Relaxed structures from a DFT study of the aqueous cleavage of the Ga-O bond of Ga(OH)F(H2O)-OGa(OH)2(H2O) (a cluster model of Ga2O3) by HF; 3 further explicit waters

They can include metastable forms and fragments. Learned potentials proposed many of the starting structures.

The reactants' complex (2 F, 2 Ga, 14 H and 9 O atoms, singlet), relaxed in B3LYP-D4 in a continuum of water:
27
pbc="F F F"
O 2.317 1.795 0.091
Ga 2.099 0.005 0.56
O 3.339 -0.752 1.674
O 1.848 -1.031 -0.963
O 0.344 -0.021 1.335
Ga -0.942 1.333 1.134
O -0.15 2.472 -0.171
O -2.569 0.751 0.536
F -1.003 2.273 2.679
F -0.671 1.75 -2.445
O -0.269 -0.63 -2.288
O -2.199 -1.53 -0.767
O -0.701 -2.43 1.341
H 2.838 2.298 0.736
H 3.552 -0.176 2.423
H 2.632 -1.081 -1.53
H 0.864 2.362 -0.102
H -0.397 2.203 -1.151
H -0.04 -0.952 1.385
H -3.243 0.742 1.232
H -0.442 0.414 -2.372
H -1.028 -1.017 -1.744
H 0.611 -0.786 -1.755
H -2.472 -0.694 -0.289
H -2.996 -1.897 -1.178
H -1.278 -2.309 0.55
H -0.042 -3.092 1.08

The products' complex (2 F, 2 Ga, 14 H and 9 O atoms, singlet), relaxed in B3LYP-D4 in a continuum of water:
27
pbc="F F F"
O -2.757 0.173 0.548
Ga -1.266 1.238 0.423
O -1.303 3.043 0.676
O -0.721 1.022 -1.394
O 0.085 0.486 1.561
Ga 2.745 0.738 -0.847
O 2.507 1.042 0.96
O 1.658 1.86 -1.838
F 4.48 0.843 -1.375
F 2.254 -1.015 -1.082
O -0.303 -1.463 -1.949
O 0.066 -2.107 1.803
O -1.975 -2.341 0.048
H -3.227 0.285 1.388
H -1.373 3.278 1.613
H 0.194 1.432 -1.609
H -0.627 0.04 -1.664
H 2.759 1.94 1.225
H 1.88 1.871 -2.782
H 0.069 -0.522 1.677
H 1.054 0.751 1.35
H 0.618 -1.475 -1.611
H -0.853 -1.922 -1.271
H -0.701 -2.357 1.228
H -0.175 -2.393 2.697
H -2.692 -2.989 -0.019
H -2.394 -1.458 0.245

An intermediate (2 F, 2 Ga, 14 H and 9 O atoms, singlet), relaxed in B3LYP-D4 in a continuum of water:
27
pbc="F F F"
O 3.331 -0.555 -1.295
Ga 1.544 -0.389 -0.947
O 0.452 0.261 -2.322
O 0.793 -1.89 -0.139
O 1.109 0.798 0.477
Ga -0.739 1.358 1.002
O -0.887 2.107 -0.929
O -1.419 -0.471 0.376
F -0.017 2.941 1.688
F -2.511 1.853 1.297
O -0.532 0.433 2.815
O 0.905 -1.757 2.57
O -2.147 -0.529 -2.205
H 3.636 0.101 -1.941
H 0.923 0.457 -3.146
H -0.403 1.519 -1.58
H 0.777 -2.697 -0.674
H -1.805 2.163 -1.241
H -1.836 -0.452 -0.531
H -0.701 -1.154 0.279
H -1.199 -0.344 -2.421
H -0.091 1.01 3.46
H 0.019 -0.413 2.764
H 0.915 -1.921 1.592
H 0.473 -2.533 2.958
H -2.308 -1.438 -2.497
H 1.717 1.544 0.59
